Relaxed structures from a DFT study of one Sn atom on free-standing pristine monolayer 1H-MoS2

They can include metastable forms and reference structures, such as a clean host or a free molecule. Learned potentials proposed many of the starting structures, and made any amorphous part.

A slab (Mo27S54Sn), relaxed in r2SCAN+rVV10:
82
Lattice="14.2758 8.2421 0 -14.2758 8.2421 0 0 0 17" pbc="T T F"
S -1.568 0.905 5.701
S -6.328 3.653 5.697
S -3.157 3.662 5.686
S 0.021 3.662 5.686
S 3.192 3.653 5.697
S -11.085 6.399 5.698
S -7.913 6.4 5.698
S -4.742 6.402 5.698
S -1.568 6.4 5.698
S 1.606 6.402 5.698
S 4.777 6.4 5.698
S 7.949 6.399 5.698
S -12.661 9.145 5.686
S -9.496 9.147 5.698
S -6.326 9.147 5.699
S -3.154 9.146 5.699
S 0.019 9.146 5.698
S 3.191 9.147 5.699
S 6.36 9.147 5.698
S 9.525 9.145 5.686
S -7.912 11.894 5.698
S -4.742 11.891 5.698
S -1.568 11.892 5.697
S 1.606 11.892 5.698
S 4.776 11.894 5.698
S -3.161 14.634 5.686
S 0.025 14.634 5.686
Mo -3.177 1.833 7.236
Mo 0.041 1.833 7.236
Mo -1.568 15.531 7.236
Mo -7.914 4.569 7.254
Mo -4.74 4.57 7.252
Mo -1.568 4.563 7.25
Mo 1.604 4.57 7.252
Mo 4.778 4.569 7.255
Mo -12.675 7.317 7.25
Mo -9.499 7.316 7.255
Mo -6.328 7.315 7.256
Mo -3.155 7.315 7.255
Mo 0.019 7.315 7.255
Mo 3.192 7.315 7.256
Mo 6.363 7.316 7.255
Mo 9.539 7.317 7.25
Mo -11.084 10.061 7.252
Mo -7.912 10.063 7.256
Mo -4.74 10.062 7.256
Mo -1.568 10.061 7.255
Mo 1.604 10.062 7.256
Mo 4.776 10.063 7.255
Mo 7.948 10.061 7.252
Mo -6.326 12.809 7.255
Mo -3.156 12.809 7.252
Mo 0.02 12.809 7.252
Mo 3.19 12.81 7.255
S -1.568 0.905 8.794
S -3.156 3.648 8.809
S 0.02 3.648 8.809
S -6.327 3.652 8.81
S 3.191 3.652 8.81
S -11.089 6.402 8.809
S -7.914 6.399 8.812
S -4.741 6.399 8.811
S -1.568 6.394 8.809
S 1.605 6.399 8.811
S 4.778 6.399 8.812
S 7.953 6.402 8.809
S -9.499 9.147 8.811
S -6.327 9.147 8.812
S -3.154 9.146 8.812
S 0.018 9.146 8.812
S 3.191 9.147 8.812
S 6.363 9.147 8.811
S -12.674 9.15 8.809
S 9.538 9.15 8.809
S -7.912 11.895 8.812
S -4.74 11.894 8.811
S -1.568 11.893 8.81
S 1.604 11.894 8.811
S 4.776 11.895 8.812
S -3.15 14.642 8.809
S 0.014 14.642 8.809
Sn -1.569 0.914 11.314

A slab (Mo27S54Sn), relaxed in r2SCAN+rVV10:
82
Lattice="14.2758 8.2421 0 -14.2758 8.2421 0 0 0 17" pbc="T T F"
S 1.585 0.916 5.701
S -6.347 3.663 5.697
S -3.175 3.664 5.697
S -0.004 3.673 5.686
S 3.174 3.673 5.686
S 6.346 3.664 5.697
S -7.932 6.41 5.697
S -4.76 6.411 5.697
S -1.588 6.412 5.697
S 1.585 6.41 5.698
S 4.759 6.413 5.698
S 7.931 6.411 5.698
S 11.102 6.411 5.698
S -9.508 9.156 5.686
S -6.343 9.158 5.697
S -3.173 9.158 5.698
S -0.001 9.157 5.697
S 3.172 9.157 5.697
S 6.344 9.158 5.699
S 9.514 9.158 5.697
S 12.679 9.156 5.686
S -4.758 11.906 5.698
S -1.588 11.903 5.697
S 1.585 11.903 5.696
S 4.759 11.903 5.697
S -0.008 14.645 5.686
S 3.178 14.645 5.686
Mo -0.023 1.845 7.236
Mo 3.194 1.844 7.237
Mo -9.522 7.328 7.25
Mo 1.585 15.543 7.236
Mo -7.933 4.579 7.254
Mo -4.761 4.58 7.254
Mo -1.587 4.581 7.252
Mo 1.585 4.574 7.25
Mo 4.757 4.581 7.252
Mo 7.932 4.58 7.254
Mo -6.346 7.327 7.254
Mo -3.174 7.327 7.254
Mo -0.002 7.326 7.254
Mo 3.172 7.326 7.254
Mo 6.345 7.327 7.255
Mo 9.516 7.327 7.255
Mo 12.693 7.329 7.25
Mo -7.93 10.073 7.252
Mo -4.759 10.075 7.255
Mo -1.587 10.073 7.255
Mo 1.585 10.072 7.254
Mo 4.757 10.073 7.255
Mo 7.929 10.074 7.255
Mo 11.101 10.072 7.252
Mo -3.173 12.821 7.254
Mo -0.003 12.82 7.252
Mo 3.173 12.82 7.251
S -1.585 0.919 8.809
S 1.585 0.916 8.795
S -6.346 3.664 8.811
S -3.174 3.663 8.809
S -0.003 3.659 8.809
S 3.173 3.659 8.809
S 6.345 3.664 8.809
S -7.936 6.413 8.809
S -4.761 6.411 8.811
S -1.588 6.41 8.81
S 1.585 6.406 8.809
S 4.758 6.41 8.811
S 7.931 6.411 8.812
S 11.107 6.413 8.809
S -9.52 9.161 8.809
S -6.345 9.158 8.81
S -3.173 9.158 8.811
S 0 9.157 8.811
S 3.171 9.157 8.811
S 6.344 9.158 8.812
S 9.516 9.159 8.811
S -4.759 11.906 8.811
S -1.586 11.905 8.81
S 1.585 11.904 8.809
S 4.757 11.905 8.81
S 0.003 14.653 8.809
S 3.167 14.653 8.808
Sn 1.57 0.916 11.314

A slab (Mo27S54Sn), relaxed in r2SCAN+rVV10:
82
Lattice="14.2758 8.2421 0 -14.2758 8.2421 0 0 0 17" pbc="T T F"
S 0.003 14.637 5.54
Sn -0.001 14.653 7.75
S -1.585 0.914 8.327
S 1.583 0.914 8.327
S -6.348 3.664 8.328
S -3.174 3.664 8.329
S -0.001 3.659 8.333
S 3.172 3.664 8.329
S 6.346 3.664 8.329
S -7.932 6.412 8.329
S -4.76 6.411 8.328
S -1.587 6.409 8.329
S 1.584 6.409 8.329
S 4.758 6.411 8.329
S 7.93 6.412 8.329
S -9.516 9.16 8.332
S -6.344 9.16 8.329
S -3.173 9.158 8.329
S -0.001 9.155 8.333
S 3.171 9.158 8.329
S 6.342 9.16 8.329
S 9.513 9.16 8.332
S -4.755 11.908 8.334
S -1.585 11.91 8.328
S 1.583 11.909 8.327
S 4.753 11.908 8.333
S -3.17 14.652 8.327
S 3.167 14.652 8.327
Mo -3.174 1.834 9.888
Mo -0.001 1.822 9.888
Mo 3.172 1.834 9.889
Mo -7.932 4.581 9.886
Mo -4.761 4.58 9.885
Mo -1.589 4.578 9.886
Mo 1.587 4.578 9.886
Mo 4.759 4.58 9.885
Mo 7.93 4.581 9.886
Mo -12.664 7.342 9.909
Mo -9.516 7.326 9.888
Mo -6.346 7.328 9.885
Mo -3.173 7.326 9.885
Mo -0.001 7.324 9.886
Mo 3.171 7.326 9.885
Mo 6.343 7.328 9.885
Mo 9.514 7.326 9.888
Mo 12.662 7.342 9.909
Mo -7.929 10.076 9.886
Mo -4.758 10.073 9.886
Mo -1.589 10.073 9.889
Mo 1.587 10.073 9.889
Mo 4.756 10.073 9.886
Mo 7.927 10.076 9.886
Mo -3.164 12.827 9.888
Mo -0.001 12.791 9.911
Mo 3.162 12.827 9.888
S -6.347 3.665 11.442
S -3.176 3.665 11.443
S -0.001 3.66 11.439
S 3.174 3.665 11.443
S 6.345 3.665 11.443
S -7.929 6.412 11.443
S -4.76 6.411 11.441
S -1.588 6.409 11.443
S 1.585 6.409 11.443
S 4.758 6.411 11.441
S 7.927 6.412 11.443
S -9.516 9.159 11.441
S -6.345 9.159 11.443
S -3.174 9.155 11.444
S -0.001 9.156 11.442
S 3.172 9.155 11.444
S 6.342 9.159 11.443
S 9.514 9.16 11.441
S -4.756 11.908 11.439
S 4.754 11.908 11.439
S -0.001 14.653 11.406
S -1.592 0.926 11.458
S 1.589 0.926 11.459
S -11.094 6.41 11.459
S 11.092 6.41 11.459
S -1.594 11.897 11.46
S 1.592 11.897 11.46

A slab (Mo27S54Sn), relaxed in r2SCAN+rVV10:
82
Lattice="14.2758 8.2421 0 -14.2758 8.2421 0 0 0 17" pbc="T T F"
S 12.235 8.896 6.72
S 0.067 3.921 6.927
S -7.86 6.33 6.929
S -4.733 6.373 6.942
S 4.712 6.402 6.943
S 7.839 6.358 6.936
S -1.59 6.466 6.94
S 1.58 6.697 6.855
S -9.272 9.009 6.855
S -12.432 9.088 6.927
S -6.274 9.099 6.931
S 6.264 9.133 6.933
S 9.331 9.088 6.925
S -3.167 9.156 6.934
S 3.156 9.249 6.931
S -0.035 9.261 6.93
S -4.821 11.848 6.933
S -7.963 11.869 6.943
S -1.631 11.92 6.938
S 1.567 11.947 6.942
S 4.759 11.911 6.933
S 7.921 11.86 6.938
S -3.326 14.527 6.924
S 3.218 14.622 6.94
S -3.189 3.636 6.962
S 3.11 3.627 6.992
S -0.032 14.653 6.962
Sn -0.714 1.417 8.501
Mo 1.393 2.636 8.5
Mo -4.769 4.541 8.5
Mo 4.745 4.572 8.5
Mo -1.634 4.654 8.5
Mo 1.581 5.062 8.5
Mo -9.405 7.246 8.5
Mo -6.303 7.274 8.5
Mo -3.167 7.34 8.5
Mo 6.276 7.304 8.499
Mo 9.396 7.257 8.499
Mo 3.166 7.442 8.499
Mo -0.014 7.465 8.5
Mo -10.688 9.829 8.5
Mo -7.834 10.01 8.5
Mo -4.747 10.035 8.5
Mo 7.825 10.029 8.5
Mo 10.853 10.001 8.5
Mo -1.615 10.112 8.5
Mo 1.562 10.137 8.5
Mo 4.73 10.103 8.5
Mo -6.399 12.773 8.5
Mo -3.264 12.752 8.5
Mo -0.038 12.832 8.5
Mo 3.187 12.82 8.5
Mo 6.363 12.777 8.5
Mo -1.775 15.388 8.5
Mo 1.627 15.49 8.5
S -3.189 3.636 10.038
S 3.11 3.627 10.008
S -0.032 14.653 10.038
S 0.067 3.922 10.073
S -7.86 6.33 10.07
S -4.733 6.373 10.057
S 4.712 6.402 10.056
S 7.839 6.358 10.063
S -1.59 6.466 10.06
S 1.58 6.697 10.144
S -9.272 9.009 10.144
S -12.431 9.087 10.074
S -6.274 9.099 10.068
S 6.263 9.133 10.066
S 9.331 9.088 10.075
S -3.167 9.156 10.066
S 3.156 9.249 10.068
S -0.035 9.261 10.07
S -4.821 11.848 10.067
S -7.962 11.869 10.056
S -1.631 11.92 10.062
S 1.567 11.947 10.057
S 4.76 11.911 10.066
S 7.921 11.86 10.062
S -3.326 14.527 10.075
S 3.218 14.622 10.06
S 12.233 8.895 10.28

A slab (Mo27S54Sn), relaxed in r2SCAN+rVV10:
82
Lattice="14.2758 8.2421 0 -14.2758 8.2421 0 0 0 17" pbc="T T F"
S 1.617 1.427 6.22
S -0.348 14.333 6.325
S 12.57 9.193 6.546
S -3.208 3.697 6.647
S -0.057 3.827 6.581
S 3.213 3.808 6.613
S -7.788 6.317 6.586
S 10.952 6.368 6.633
S -9.439 9.246 6.569
S 6.361 3.678 6.698
S -4.714 6.407 6.672
S 7.879 6.404 6.711
S -1.599 6.469 6.679
S 1.587 6.479 6.684
S 4.761 6.454 6.71
S -6.334 9.175 6.694
S -3.198 9.159 6.712
S -0.009 9.171 6.727
S 3.182 9.171 6.748
S 6.326 9.16 6.734
S 9.446 9.152 6.674
S -1.671 11.818 6.69
S -4.804 11.894 6.706
S 7.911 11.886 6.718
S 1.63 11.884 6.796
S 4.716 11.901 6.814
S 3.236 14.603 7.059
Sn -13.288 7.699 7.357
Mo -0.074 1.964 8.049
Mo 3.2 1.951 8.106
Mo 12.563 7.308 8.098
Mo -9.252 7.425 8.074
Mo -4.755 4.583 8.239
Mo -1.611 4.624 8.203
Mo 1.576 4.62 8.19
Mo 4.764 4.611 8.24
Mo -6.286 7.313 8.216
Mo 9.47 7.321 8.242
Mo -7.95 10.084 8.238
Mo 11.066 10.084 8.174
Mo -0.061 12.718 8.216
Mo -3.224 12.813 8.244
Mo -7.915 4.575 8.289
Mo 7.91 4.58 8.277
Mo -3.176 7.332 8.26
Mo -0.015 7.334 8.259
Mo 3.169 7.333 8.279
Mo 6.335 7.329 8.288
Mo 1.571 10.043 8.308
Mo 4.779 10.05 8.323
Mo -4.777 10.077 8.271
Mo -1.629 10.054 8.281
Mo 7.923 10.066 8.275
Mo 3.182 12.721 8.486
Mo -11.516 7.329 9.221
S -1.573 0.914 9.638
S -0.019 14.659 9.644
S 1.573 1.118 9.704
S -0.024 3.673 9.717
S 3.16 3.681 9.742
S -3.165 3.649 9.764
S 6.315 3.649 9.817
S -6.314 3.666 9.825
S -4.748 6.401 9.81
S -1.597 6.404 9.808
S 1.568 6.394 9.803
S 4.748 6.403 9.835
S 7.925 6.409 9.835
S 11.101 6.43 9.763
S -7.897 6.451 9.764
S -9.667 9.084 9.791
S -6.369 9.143 9.793
S -3.205 9.149 9.838
S -0.038 9.13 9.843
S 9.54 9.163 9.792
S -4.78 11.907 9.829
S -1.635 11.905 9.814
S 3.169 9.131 9.865
S 6.373 9.137 9.863
S 1.447 11.83 9.869
S 4.856 11.832 9.913
S 3.061 14.038 10.78
